Relaxed structures from a DFT study of interstitial H near the interface of Al2O3 on 4H-SiC(0001)

They can include metastable forms and reference structures, such as a clean host or a free molecule. Learned potentials proposed many of the starting structures, and made any amorphous part.

A periodic cell (Al50C75H5O81Si75, net moment 1 μB), relaxed in r2SCAN:
286
Lattice="11.0974 0 0 -0.4268 11.0892 0 0.2194 0.2714 24.2736" pbc="T T T"
C 8.161 0.782 0.128
C 10.311 3.062 0.201
C 7.301 3.737 0.2
C 4.266 4.427 0.167
C 6.465 6.643 0.215
C 0.414 8.19 0.203
C 5.565 9.615 0.18
C 0.039 0.077 0.281
C 5.162 1.503 0.31
C 3.408 7.509 0.269
C 8.656 8.896 0.272
C 2.564 10.47 0.267
C 2.2 2.324 0.364
C 1.272 5.215 0.356
C 9.442 5.962 0.417
Si 6.472 0.247 0.804
Si 8.592 2.505 0.781
Si 5.599 3.256 0.832
Si 4.727 6.173 0.76
Si 6.87 8.381 0.792
Si 0.447 1.827 0.877
Si 7.714 5.433 0.894
Si 1.686 6.998 0.859
Si 3.909 9.195 0.903
Si 0.86 9.87 0.881
Si 8.979 10.662 0.861
Si 3.481 1.057 0.978
Si 2.631 4.039 0.995
Si 10.687 4.716 1.036
Si 9.897 7.676 0.987
C 6.455 0.281 2.724
C 8.588 2.507 2.718
C 5.591 3.254 2.742
C 4.721 6.211 2.7
C 6.891 8.423 2.713
C 3.461 1.042 2.821
C 0.479 1.788 2.772
C 2.606 4.009 2.84
C 7.719 5.456 2.782
C 1.738 6.949 2.768
C 9.869 7.687 2.84
C 3.875 9.19 2.775
C 0.901 9.908 2.769
C 9.011 10.653 2.756
C 10.705 4.722 2.87
Si 1.745 0.542 3.415
Si 9.858 1.288 3.391
Si 6.883 2.012 3.362
Si 3.904 2.772 3.431
Si 8.985 4.218 3.427
Si 6.008 4.979 3.384
Si 3.037 5.742 3.414
Si 8.147 7.186 3.405
Si 5.174 7.93 3.361
Si 2.176 8.672 3.41
Si 10.287 9.421 3.418
Si 7.304 10.145 3.378
Si 4.334 10.894 3.415
Si 0.899 3.494 3.455
Si 0.048 6.457 3.456
C 1.752 0.539 5.302
C 9.863 1.285 5.29
C 6.874 2.013 5.271
C 3.894 2.76 5.312
C 0.905 3.492 5.329
C 8.999 4.228 5.312
C 6.011 4.98 5.282
C 3.038 5.724 5.304
C 0.051 6.452 5.329
C 8.149 7.193 5.295
C 5.168 7.932 5.269
C 2.181 8.669 5.3
C 10.292 9.422 5.302
C 7.302 10.145 5.277
C 4.318 10.89 5.299
Si 6.452 0.288 5.918
Si 3.462 1.032 5.93
Si 0.473 1.767 5.939
Si 8.573 2.505 5.927
Si 5.605 3.253 5.921
Si 2.613 3.995 5.939
Si 10.712 4.723 5.944
Si 7.721 5.47 5.923
Si 4.744 6.214 5.927
Si 1.758 6.946 5.944
Si 9.859 7.693 5.926
Si 6.87 8.425 5.92
Si 3.89 9.162 5.927
Si 0.902 9.903 5.933
Si 9.005 10.65 5.92
C 6.444 0.279 7.802
C 3.464 1.03 7.81
C 0.481 1.762 7.819
C 8.572 2.501 7.812
C 5.611 3.253 7.804
C 2.616 3.988 7.82
C 10.718 4.717 7.821
C 7.735 5.471 7.799
C 4.749 6.21 7.813
C 1.762 6.934 7.822
C 9.865 7.691 7.797
C 6.87 8.42 7.805
C 3.888 9.161 7.82
C 0.91 9.892 7.813
C 9.006 10.647 7.801
Si 5.175 1.525 8.435
Si 10.28 2.985 8.445
Si 4.327 4.483 8.444
Si 9.439 5.97 8.441
Si 0.476 8.163 8.447
Si 8.577 8.919 8.439
Si 10.721 11.12 8.441
Si 8.136 0.774 8.45
Si 2.191 2.264 8.456
Si 7.314 3.762 8.456
Si 1.33 5.21 8.462
Si 6.46 6.694 8.461
Si 3.465 7.436 8.463
Si 5.595 9.644 8.47
Si 2.61 10.402 8.463
C 8.111 0.762 10.343
C 5.177 1.536 10.304
C 10.268 2.965 10.322
C 4.331 4.475 10.331
C 9.462 5.979 10.303
C 6.473 6.682 10.343
C 0.491 8.146 10.327
C 8.579 8.921 10.306
C 10.728 11.102 10.319
C 2.199 2.27 10.361
C 7.328 3.779 10.358
C 1.331 5.191 10.361
C 3.458 7.427 10.359
C 5.587 9.627 10.373
C 2.612 10.413 10.368
Si 0.477 1.746 10.919
Si 8.549 2.482 10.92
Si 5.632 3.255 10.921
Si 10.695 4.705 10.947
Si 9.869 7.698 10.945
Si 8.997 10.637 10.918
Si 6.396 0.265 11.004
Si 3.49 1.061 10.982
Si 2.629 3.993 10.959
Si 7.799 5.514 11.04
Si 4.771 6.202 10.956
Si 1.753 6.903 10.976
Si 6.894 8.397 11.011
Si 3.877 9.146 10.979
Si 0.904 9.861 10.952
H 0.515 1.699 12.39
H 4.746 6.18 12.444
O 10.599 4.642 12.526
O 9.064 10.716 12.543
O 6.128 0.28 12.62
O 8.411 2.432 12.572
O 5.634 3.219 12.578
O 2.785 4.029 12.632
O 1.831 6.859 12.636
O 9.79 7.855 12.58
O 6.968 8.25 12.6
O 3.73 9.242 12.631
O 0.87 9.645 12.588
O 3.626 1.168 12.658
O 8.037 5.651 12.662
Al 4.175 10.836 13.482
Al 4.076 2.999 13.572
Al 8.172 7.399 13.588
Al 9.354 4.108 13.664
Al 1.998 8.483 13.706
Al 10.232 9.403 13.672
Al 9.543 1.015 13.781
Al 6.913 2.37 13.838
Al 2.532 5.448 13.95
O 10.315 2.602 14.127
O 10.489 11.104 14.388
O 7.931 0.969 14.61
O 7.766 3.765 14.624
O 8.869 8.801 14.615
O 2.654 10.146 14.607
O 5.2 2.116 14.66
O 3.943 4.474 14.718
O 2.852 7.111 14.742
O 0.487 8.745 14.793
O 1.999 1.696 14.928
Al 1.065 11.087 14.93
O 1.257 4.564 14.969
O 9.775 5.235 15.029
Al 0.677 2.82 15.074
O 7.6 6.793 15.213
O 4.94 10.739 15.222
H 6.668 9.249 15.307
Al 7.95 5.153 15.747
Al 6.729 10.949 15.75
Al 0.119 5.5 15.997
Al 7.997 8.494 16.147
Al 3.721 9.689 16.124
Al 4.816 1.314 16.197
Al 4.473 4.4 16.403
Al 2.819 7.195 16.501
O 10.901 2.418 16.647
Al 0.305 8.6 16.611
O 0.959 6.896 16.651
O 0.513 10.706 16.653
O 6.263 4.402 16.768
O 4.47 8.088 16.841
O 6.419 1.357 16.928
O 2.243 8.914 16.885
O 4.084 2.77 17.077
O 7.61 10.254 17.108
O 3.375 11.188 17.109
O 9.629 8.382 17.187
O 8.949 5.153 17.313
O 3.274 5.56 17.254
Al 0.189 0.99 17.593
O 0.376 4.699 17.644
Al 6.838 2.922 17.676
O 7.245 7.527 17.683
Al 10.021 3.628 17.78
Al 1.831 10.462 17.915
O 8.522 2.678 18.133
Al 5.605 7.84 18.186
Al 8.709 6.657 18.272
O 1.788 1.157 18.422
Al 1.913 5.165 18.398
Al 3.301 2.092 18.491
O 0.544 9.106 18.642
O 9.719 11.253 18.685
Al 7.109 10.394 18.768
O 5.526 9.543 18.886
Al 9.86 9.157 18.997
O 2.432 3.56 19.175
O 10.627 2.663 19.257
Al 9.152 1.523 19.442
O 6.17 3.485 19.357
O 2.644 10.034 19.405
O 4.59 1.215 19.491
O 5.357 6.485 19.482
O 9.837 7.332 19.466
O 7.36 0.881 19.654
O 8.149 5.617 19.698
O 1.694 6.439 19.67
O 8.161 9.344 19.682
Al 4.27 10.507 19.66
Al 1.757 8.412 19.826
Al 6.509 5.155 19.873
Al 1.063 2.816 20.057
Al 5.936 2.069 20.44
O 3.38 8.132 20.583
Al 9.415 6.313 20.888
Al 4.433 6.888 21.008
O 10.206 9.712 21.016
O 1.519 1.365 21.056
O 9.616 1.207 21.25
O 0.725 4.155 21.173
Al 1.505 5.807 21.403
Al 8.507 9.195 21.442
O 4.497 10.338 21.434
Al 11.146 0.29 21.484
O 1.365 9.046 21.529
O 4.431 2.565 21.619
O 3.425 5.485 21.597
O 6.462 5.167 21.744
O 11.017 6.819 21.746
O 8.289 7.404 21.748
O 7.187 2.361 21.827
O 5.713 7.884 21.847
O 9.251 4.682 21.983
Al 3.022 9.325 22.007
O 7.258 10.369 22.007
Al 3 1.445 22.103
Al 8.236 0.961 22.381
Al 7.654 3.976 22.495
Al -0.028 8.519 22.505
Al 5.734 9.602 22.477
Al 3.937 4.07 22.595
Al 6.871 6.788 22.55
Al 10.846 4.182 22.687
O 2.741 10.958 23.035
O 3.517 8.066 23.131
O 9.352 9.152 23.148
O 0.388 0.352 23.15
O 2.603 2.811 23.177
O 1.233 5.238 23.214
H 5.357 1.767 23.49
H 9.714 6.28 23.603

A periodic cell (Al50C75H5O81Si75, charge -1), relaxed in r2SCAN:
286
Lattice="11.0974 0 0 -0.4268 11.0892 0 0.2194 0.2714 24.2736" pbc="T T T"
C 8.165 0.778 0.125
C 10.318 3.059 0.199
C 7.307 3.732 0.198
C 4.273 4.418 0.164
C 6.472 6.637 0.212
C 0.425 8.186 0.201
C 5.572 9.607 0.177
C 0.046 0.069 0.293
C 5.166 1.495 0.308
C 3.419 7.495 0.269
C 8.663 8.893 0.27
C 2.576 10.456 0.274
C 2.205 2.314 0.368
C 1.284 5.213 0.362
C 9.449 5.959 0.415
Si 6.475 0.243 0.798
Si 8.597 2.503 0.776
Si 5.601 3.251 0.826
Si 4.73 6.169 0.753
Si 6.877 8.379 0.785
Si 0.448 1.82 0.871
Si 7.721 5.431 0.889
Si 1.692 6.995 0.852
Si 3.911 9.188 0.894
Si 0.863 9.875 0.875
Si 8.987 10.663 0.854
Si 3.482 1.05 0.972
Si 2.63 4.034 0.989
Si 10.695 4.717 1.031
Si 9.904 7.677 0.981
C 6.462 0.274 2.72
C 8.595 2.502 2.715
C 5.598 3.247 2.738
C 4.73 6.203 2.696
C 6.898 8.416 2.708
C 3.467 1.036 2.818
C 0.485 1.783 2.769
C 2.614 4.003 2.837
C 7.726 5.45 2.778
C 1.745 6.944 2.764
C 9.876 7.683 2.837
C 3.883 9.182 2.77
C 0.909 9.902 2.77
C 9.017 10.647 2.753
C 10.713 4.718 2.866
Si 1.751 0.536 3.409
Si 9.864 1.282 3.385
Si 6.888 2.006 3.355
Si 3.909 2.767 3.424
Si 0.906 3.489 3.448
Si 8.992 4.213 3.42
Si 6.013 4.974 3.377
Si 3.042 5.737 3.404
Si 0.056 6.454 3.449
Si 8.154 7.182 3.398
Si 5.179 7.925 3.351
Si 2.181 8.668 3.403
Si 10.294 9.418 3.411
Si 7.31 10.14 3.371
Si 4.338 10.888 3.407
C 1.759 0.533 5.298
C 9.87 1.279 5.286
C 6.881 2.006 5.267
C 3.902 2.754 5.308
C 0.912 3.486 5.324
C 9.006 4.221 5.307
C 6.019 4.973 5.277
C 3.045 5.718 5.298
C 0.058 6.447 5.325
C 8.156 7.187 5.29
C 5.175 7.925 5.263
C 2.188 8.664 5.297
C 10.298 9.416 5.298
C 7.308 10.139 5.273
C 4.325 10.883 5.295
Si 6.459 0.281 5.911
Si 3.469 1.025 5.922
Si 0.48 1.761 5.931
Si 8.581 2.498 5.92
Si 5.613 3.246 5.913
Si 2.621 3.988 5.93
Si 10.72 4.717 5.937
Si 7.728 5.463 5.915
Si 4.752 6.207 5.918
Si 1.766 6.94 5.936
Si 9.867 7.686 5.919
Si 6.877 8.417 5.913
Si 3.898 9.156 5.919
Si 0.91 9.896 5.926
Si 9.012 10.642 5.913
C 6.45 0.274 7.797
C 3.47 1.025 7.805
C 0.487 1.756 7.813
C 8.578 2.495 7.807
C 5.618 3.248 7.799
C 2.623 3.982 7.813
C 10.725 4.711 7.816
C 7.741 5.465 7.794
C 4.756 6.205 7.807
C 1.769 6.928 7.817
C 9.872 7.685 7.792
C 6.877 8.414 7.8
C 3.895 9.155 7.815
C 0.917 9.886 7.808
C 9.011 10.641 7.796
Si 8.143 0.767 8.441
Si 5.183 1.519 8.427
Si 2.199 2.257 8.446
Si 10.288 2.978 8.437
Si 7.322 3.755 8.447
Si 4.335 4.477 8.435
Si 9.447 5.962 8.433
Si 0.484 8.156 8.438
Si 8.585 8.912 8.43
Si 10.728 11.113 8.432
Si 1.337 5.204 8.453
Si 6.469 6.687 8.453
Si 3.473 7.43 8.454
Si 5.603 9.638 8.463
Si 2.618 10.395 8.454
C 8.117 0.756 10.337
C 5.183 1.531 10.299
C 10.274 2.96 10.316
C 4.337 4.47 10.325
C 9.469 5.973 10.297
C 6.481 6.676 10.339
C 0.497 8.141 10.322
C 8.586 8.915 10.3
C 10.733 11.097 10.313
C 2.204 2.265 10.355
C 7.335 3.773 10.352
C 1.338 5.186 10.354
C 3.464 7.422 10.353
C 5.593 9.621 10.37
C 2.618 10.408 10.363
Si 0.481 1.741 10.908
Si 8.553 2.477 10.909
Si 5.638 3.251 10.91
Si 2.634 3.989 10.948
Si 10.701 4.702 10.937
Si 4.777 6.198 10.946
Si 9.873 7.694 10.935
Si 0.908 9.858 10.941
Si 9 10.632 10.907
Si 6.4 0.262 10.994
Si 3.494 1.058 10.971
Si 7.805 5.508 11.029
Si 1.758 6.899 10.966
Si 6.898 8.392 11.002
Si 3.882 9.143 10.969
H 0.517 1.694 12.381
H 4.749 6.174 12.435
O 10.612 4.636 12.519
O 9.069 10.708 12.535
O 6.133 0.277 12.614
O 8.417 2.423 12.565
O 5.641 3.215 12.571
O 2.791 4.026 12.625
O 1.836 6.856 12.629
O 9.796 7.85 12.574
O 6.976 8.242 12.593
O 3.732 9.237 12.625
O 0.874 9.645 12.58
O 3.631 1.167 12.651
O 8.049 5.638 12.656
Al 4.178 10.833 13.472
Al 4.082 2.996 13.56
Al 9.355 4.112 13.649
Al 8.18 7.393 13.578
Al 2.005 8.483 13.693
Al 10.231 9.404 13.658
Al 9.543 1.017 13.766
Al 6.917 2.366 13.827
Al 2.534 5.445 13.939
O 10.313 2.603 14.122
O 10.485 11.105 14.382
O 7.934 0.966 14.603
O 7.769 3.762 14.616
O 8.877 8.793 14.61
O 2.66 10.144 14.599
O 5.202 2.114 14.654
O 3.946 4.47 14.712
O 2.856 7.108 14.735
O 0.493 8.757 14.786
O 1.995 1.684 14.923
Al 1.062 11.073 14.921
O 1.261 4.559 14.963
O 9.779 5.234 15.02
Al 0.677 2.814 15.065
O 7.603 6.788 15.205
O 4.946 10.735 15.216
H 6.676 9.246 15.293
Al 7.955 5.149 15.739
Al 6.732 10.945 15.741
Al 0.122 5.495 15.99
Al 8.001 8.49 16.141
Al 3.725 9.686 16.116
Al 4.819 1.312 16.19
Al 4.473 4.395 16.398
Al 2.818 7.192 16.494
O 10.904 2.418 16.641
O 0.956 6.897 16.637
Al 0.304 8.601 16.605
O 0.512 10.7 16.648
O 6.263 4.397 16.764
O 4.472 8.082 16.838
O 6.422 1.357 16.92
O 2.246 8.911 16.875
O 4.084 2.766 17.073
O 7.607 10.247 17.1
O 3.377 11.185 17.097
O 3.273 5.556 17.249
O 9.63 8.38 17.182
O 8.954 5.152 17.305
Al 0.191 0.989 17.588
O 0.381 4.699 17.64
Al 6.839 2.919 17.677
O 7.245 7.52 17.676
Al 10.026 3.626 17.777
Al 1.835 10.458 17.907
O 8.525 2.68 18.131
Al 5.606 7.835 18.188
Al 8.709 6.654 18.269
O 1.792 1.149 18.411
Al 1.917 5.161 18.401
Al 3.303 2.086 18.489
O 0.549 9.1 18.635
O 9.714 11.252 18.671
Al 7.115 10.389 18.764
O 5.53 9.54 18.878
Al 9.867 9.154 19.004
O 10.635 2.657 19.248
O 2.433 3.553 19.171
Al 9.154 1.519 19.44
O 6.17 3.484 19.355
O 2.649 10.031 19.394
O 4.596 1.209 19.481
O 5.358 6.484 19.485
O 9.841 7.326 19.459
O 7.364 0.878 19.642
O 8.152 5.613 19.691
O 1.699 6.436 19.668
O 8.162 9.335 19.677
Al 4.276 10.499 19.66
Al 1.763 8.412 19.828
Al 6.512 5.154 19.878
Al 1.064 2.815 20.061
Al 5.934 2.068 20.443
O 3.387 8.134 20.577
Al 9.423 6.31 20.887
O 1.523 1.362 21.048
Al 4.434 6.891 21.022
O 10.209 9.717 20.995
O 9.618 1.207 21.242
O 0.723 4.156 21.166
Al 1.509 5.806 21.409
Al 8.516 9.192 21.442
O 4.509 10.332 21.428
Al 11.148 0.289 21.491
O 1.369 9.047 21.523
O 4.432 2.559 21.611
O 3.43 5.478 21.591
O 6.471 5.165 21.741
O 11.022 6.824 21.737
O 8.294 7.4 21.739
O 7.193 2.359 21.819
O 5.727 7.883 21.841
O 9.258 4.681 21.977
Al 3.027 9.325 22.016
O 7.266 10.369 21.999
Al 2.998 1.437 22.11
Al 8.244 0.959 22.385
Al 7.662 3.973 22.498
Al -0.015 8.517 22.516
Al 5.744 9.6 22.478
Al 3.935 4.062 22.598
Al 6.88 6.786 22.552
Al 10.853 4.182 22.692
O 2.755 10.953 23.026
O 0.398 0.34 23.146
O 3.525 8.05 23.119
O 9.363 9.147 23.138
O 2.606 2.806 23.171
O 1.237 5.236 23.207
H 5.361 1.758 23.488
H 9.722 6.278 23.6

A periodic cell (Al50C75H5O81Si75, charge +1), relaxed in r2SCAN:
286
Lattice="11.0974 0 0 -0.4268 11.0892 0 0.2194 0.2714 24.2736" pbc="T T T"
C 8.162 0.784 0.127
C 10.31 3.067 0.228
C 7.298 3.733 0.219
C 4.265 4.425 0.18
C 6.469 6.643 0.229
C 0.424 8.194 0.211
C 5.57 9.616 0.183
C 0.043 0.077 0.298
C 5.158 1.504 0.319
C 3.414 7.498 0.282
C 8.663 8.901 0.262
C 2.573 10.463 0.292
C 2.197 2.323 0.383
C 1.276 5.223 0.383
C 9.444 5.966 0.431
Si 6.468 0.253 0.806
Si 8.59 2.508 0.796
Si 5.591 3.257 0.845
Si 4.724 6.176 0.769
Si 6.876 8.388 0.792
Si 0.442 1.827 0.889
Si 7.715 5.436 0.906
Si 1.688 7.002 0.871
Si 3.908 9.193 0.904
Si 0.858 9.884 0.888
Si 8.985 10.67 0.857
Si 3.475 1.06 0.987
Si 2.622 4.042 1.007
Si 9.899 7.686 0.99
Si 10.689 4.727 1.058
C 6.453 0.286 2.729
C 8.584 2.511 2.732
C 4.72 6.213 2.711
C 6.891 8.427 2.717
C 3.457 1.048 2.832
C 0.476 1.793 2.785
C 5.587 3.258 2.755
C 7.716 5.459 2.794
C 1.735 6.956 2.781
C 9.866 7.695 2.846
C 3.875 9.192 2.78
C 0.899 9.914 2.782
C 9.008 10.657 2.759
C 2.603 4.013 2.854
C 10.702 4.729 2.89
Si 1.74 0.547 3.422
Si 9.853 1.293 3.397
Si 6.877 2.018 3.367
Si 3.898 2.779 3.439
Si 8.98 4.224 3.436
Si 6.002 4.985 3.39
Si 3.031 5.748 3.419
Si 8.145 7.192 3.408
Si 5.17 7.936 3.359
Si 2.171 8.68 3.413
Si 10.284 9.43 3.419
Si 7.301 10.152 3.377
Si 4.328 10.899 3.414
Si 0.895 3.5 3.466
Si 0.045 6.467 3.463
C 1.745 0.547 5.314
C 9.856 1.294 5.302
C 6.868 2.023 5.281
C 3.888 2.769 5.326
C 0.898 3.501 5.344
C 8.992 4.237 5.327
C 6.005 4.987 5.295
C 3.03 5.733 5.316
C 0.043 6.462 5.342
C 8.144 7.201 5.304
C 5.162 7.939 5.275
C 2.173 8.677 5.31
C 10.284 9.43 5.311
C 7.296 10.154 5.282
C 4.312 10.898 5.304
Si 6.446 0.298 5.911
Si 3.456 1.039 5.93
Si 0.467 1.775 5.942
Si 8.566 2.515 5.931
Si 5.599 3.262 5.925
Si 2.607 4.003 5.945
Si 7.713 5.477 5.928
Si 4.737 6.221 5.926
Si 1.75 6.955 5.949
Si 9.853 7.701 5.928
Si 6.865 8.433 5.912
Si 3.883 9.169 5.919
Si 0.895 9.909 5.934
Si 8.999 10.657 5.919
Si 10.706 4.733 5.95
C 6.436 0.296 7.803
C 3.455 1.04 7.819
C 0.471 1.773 7.831
C 8.561 2.517 7.827
C 5.602 3.267 7.821
C 2.606 3.999 7.837
C 10.706 4.732 7.837
C 7.721 5.485 7.819
C 4.736 6.22 7.825
C 1.747 6.944 7.837
C 9.855 7.702 7.811
C 6.862 8.436 7.808
C 3.874 9.17 7.819
C 0.898 9.901 7.824
C 8.997 10.659 7.811
Si 8.131 0.789 8.441
Si 5.167 1.538 8.432
Si 10.274 2.998 8.447
Si 9.428 5.983 8.447
Si 6.443 6.71 8.448
Si 8.573 8.932 8.426
Si 5.579 9.664 8.436
Si 10.714 11.13 8.442
Si 2.183 2.272 8.456
Si 7.302 3.775 8.467
Si 4.317 4.492 8.452
Si 1.318 5.219 8.471
Si 3.45 7.445 8.458
Si 0.465 8.173 8.454
Si 2.598 10.41 8.456
C 8.107 0.782 10.343
C 5.168 1.549 10.312
C 10.261 2.982 10.333
C 9.439 6 10.323
C 8.566 8.938 10.32
C 5.565 9.655 10.347
C 10.717 11.113 10.333
C 2.191 2.275 10.372
C 7.312 3.803 10.398
C 4.32 4.486 10.357
C 1.312 5.198 10.385
C 6.445 6.718 10.358
C 3.437 7.438 10.361
C 0.469 8.159 10.354
C 2.597 10.418 10.368
Si 0.467 1.76 10.916
Si 8.547 2.503 10.917
Si 5.613 3.263 10.945
Si 6.86 8.442 10.88
Si 8.99 10.665 10.913
Si 6.392 0.291 10.969
Si 3.478 1.059 10.968
Si 2.613 3.998 10.967
Si 10.668 4.722 10.954
Si 7.767 5.555 11.034
Si 4.736 6.219 10.96
Si 1.735 6.913 10.981
Si 9.853 7.712 10.96
Si 3.856 9.157 10.961
Si 0.895 9.875 10.963
H 0.491 1.709 12.392
O 10.516 4.682 12.538
H 4.724 6.208 12.454
O 6.189 0.231 12.607
O 3.636 1.14 12.647
O 8.441 2.42 12.585
O 5.609 3.17 12.62
O 1.818 6.864 12.647
O 9.731 7.891 12.622
O 6.902 8.394 12.613
O 3.766 9.235 12.616
O 0.869 9.665 12.61
O 9.032 10.712 12.556
O 2.769 4.007 12.651
O 7.904 5.819 12.654
H 6.823 9.285 12.999
Al 4.222 10.816 13.489
Al 3.996 2.882 13.588
Al 8.197 7.369 13.605
Al 9.401 4.065 13.728
Al 1.988 8.467 13.699
Al 10.184 9.434 13.7
Al 9.564 1.041 13.758
Al 6.912 2.382 13.782
Al 2.556 5.42 13.949
O 10.353 2.601 14.161
O 10.497 11.12 14.394
O 7.953 1.024 14.615
O 5.141 1.919 14.646
O 7.756 3.788 14.589
O 8.661 8.912 14.6
O 2.709 10.143 14.594
O 3.938 4.386 14.747
O 2.877 7.083 14.74
O 0.45 8.73 14.788
O 2.068 1.708 14.873
Al 1.11 11.085 14.882
O 1.262 4.563 14.974
Al 0.731 2.814 15.087
O 9.767 5.248 15.062
O 5.181 10.401 15.109
O 7.625 6.82 15.251
Al 7.928 5.135 15.762
Al 6.668 11.188 15.8
Al 0.139 5.505 16.005
Al 3.838 9.607 16.067
Al 8.138 8.397 16.244
Al 4.727 1.413 16.275
Al 4.446 4.415 16.437
Al 2.843 7.169 16.504
O 10.973 2.397 16.645
Al 0.374 8.622 16.626
O 0.593 10.699 16.613
O 0.983 6.896 16.654
O 6.249 4.383 16.754
O 4.536 7.998 16.83
O 2.317 8.894 16.841
O 6.392 1.391 16.901
O 7.365 10.021 16.906
O 3.485 11.123 17.001
O 9.699 8.471 17.146
O 4.051 2.801 17.161
O 8.892 5.07 17.328
O 3.257 5.543 17.281
Al 0.242 0.957 17.591
Al 6.852 2.948 17.719
O 0.348 4.709 17.651
O 7.287 7.446 17.717
Al 10.044 3.573 17.769
Al 1.934 10.458 17.846
O 8.536 2.626 18.091
Al 5.623 7.778 18.223
O 1.866 1.111 18.372
Al 1.878 5.183 18.433
Al 8.64 6.482 18.375
O 9.662 11.217 18.55
Al 3.282 2.139 18.613
O 0.58 9.072 18.608
Al 7.116 10.312 18.697
O 5.538 9.485 18.891
Al 9.899 9.089 18.993
O 10.645 2.6 19.231
O 2.376 3.573 19.225
O 2.695 10.006 19.343
Al 9.149 1.455 19.409
O 6.156 3.464 19.365
O 9.823 7.245 19.425
O 7.37 0.815 19.549
O 4.605 1.19 19.477
O 5.353 6.461 19.526
O 8.178 9.294 19.615
O 1.689 6.451 19.691
Al 4.305 10.469 19.685
O 8.129 5.51 19.772
Al 1.78 8.429 19.835
Al 6.468 5.12 19.961
Al 1.009 2.846 20.133
Al 5.91 2.053 20.471
O 3.382 8.143 20.606
Al 9.432 6.289 20.933
O 10.199 9.705 20.941
O 1.517 1.367 21.041
Al 4.416 6.899 21.078
O 9.616 1.165 21.206
O 0.662 4.192 21.191
Al 1.499 5.82 21.44
Al 8.512 9.185 21.415
O 4.509 10.336 21.446
Al 11.154 0.261 21.494
O 1.361 9.099 21.52
O 4.414 2.558 21.605
O 3.413 5.473 21.607
O 11.02 6.85 21.742
O 8.278 7.397 21.718
O 7.201 2.34 21.796
O 6.439 5.147 21.792
O 5.726 7.885 21.861
O 9.242 4.692 22.022
O 7.266 10.364 21.968
Al 2.977 1.439 22.137
Al 3.02 9.335 22.05
Al 8.258 0.944 22.389
Al 7.652 3.957 22.528
Al -0.006 8.524 22.537
Al 5.752 9.604 22.493
Al 3.928 4.066 22.623
Al 6.88 6.787 22.577
Al 10.835 4.202 22.744
O 2.748 10.959 23.041
O 0.387 0.356 23.146
O 3.507 8.031 23.125
O 9.365 9.152 23.119
O 2.593 2.818 23.18
O 1.221 5.254 23.227
H 5.352 1.767 23.498
H 9.715 6.285 23.617
